Relaxed structures from a DFT study of one Sb atom on free-standing monolayer 1H-MoS2 with a vacancy of one Mo and all its six S neighbours

They can include metastable forms and reference structures, such as a clean host or a free molecule. Learned potentials proposed many of the starting structures, and made any amorphous part.

A slab (Mo26S48Sb, net moment 1 μB), relaxed in r2SCAN+rVV10:
75
Lattice="14.2758 8.2421 0 -14.2758 8.2421 0 0 0 17" pbc="T T F"
S -2.985 1.723 6.939
S 3.007 1.737 6.944
S -0.002 13.014 6.943
S -1.546 4.44 6.952
S 1.534 4.434 6.953
S -4.739 4.539 6.954
S 4.737 4.543 6.952
S -7.959 4.595 6.953
S 7.955 4.596 6.953
S -6.373 7.334 6.955
S -3.165 7.298 6.955
S -0.003 7.296 6.953
S 3.16 7.293 6.955
S 6.373 7.333 6.955
S -9.658 7.362 6.955
S 9.657 7.36 6.952
S -7.972 10.077 6.954
S -4.736 10.1 6.955
S -1.566 10.11 6.952
S 1.563 10.107 6.954
S 4.738 10.094 6.955
S 7.975 10.076 6.954
S -3.074 12.938 6.953
S 3.071 12.924 6.955
Sb -0.045 0.025 8.5
Mo -1.417 2.628 8.5
Mo 1.42 2.619 8.5
Mo -4.685 2.704 8.5
Mo 4.692 2.713 8.5
Mo -3.146 5.435 8.5
Mo -0.005 5.423 8.5
Mo 3.141 5.43 8.5
Mo -9.581 5.531 8.5
Mo -6.349 5.488 8.5
Mo 6.347 5.488 8.5
Mo 9.577 5.534 8.5
Mo -11.28 8.178 8.5
Mo -7.994 8.249 8.5
Mo -4.758 8.245 8.5
Mo -1.58 8.243 8.5
Mo 1.576 8.24 8.5
Mo 4.756 8.24 8.5
Mo 7.996 8.249 8.5
Mo 11.292 8.153 8.5
Mo -6.348 10.999 8.5
Mo -3.132 11.049 8.5
Mo 3.135 11.04 8.5
Mo 6.348 10.996 8.5
Mo -0.004 11.065 8.5
Mo -1.561 13.946 8.5
Mo 1.554 13.922 8.5
S -1.546 4.44 10.047
S 1.534 4.434 10.047
S -4.739 4.539 10.046
S 4.737 4.543 10.048
S -7.959 4.595 10.046
S 7.955 4.596 10.047
S -6.373 7.334 10.044
S -3.165 7.298 10.045
S -0.003 7.296 10.047
S 3.16 7.293 10.044
S 6.373 7.333 10.045
S -9.658 7.362 10.045
S 9.657 7.36 10.048
S -7.972 10.077 10.046
S -4.736 10.1 10.044
S -1.566 10.11 10.048
S 1.563 10.107 10.046
S 4.738 10.094 10.045
S 7.975 10.076 10.046
S -3.074 12.938 10.047
S 3.071 12.924 10.045
S -2.985 1.723 10.062
S 3.007 1.737 10.056
S -0.002 13.014 10.056
